Relaxed crystal structures

Ti2ReB2 (P4/mbm), relaxed in PBEsol:
{"group": "P4/mbm", "cell": {"a": 5.897, "c": 3.142}, "sites": [["Ti", "4g", 0.1801, 0.6801, 0], ["Re", "2b", 0, 0, 0.5], ["B", "4h", 0.3908, 0.8908, 0.5]]}
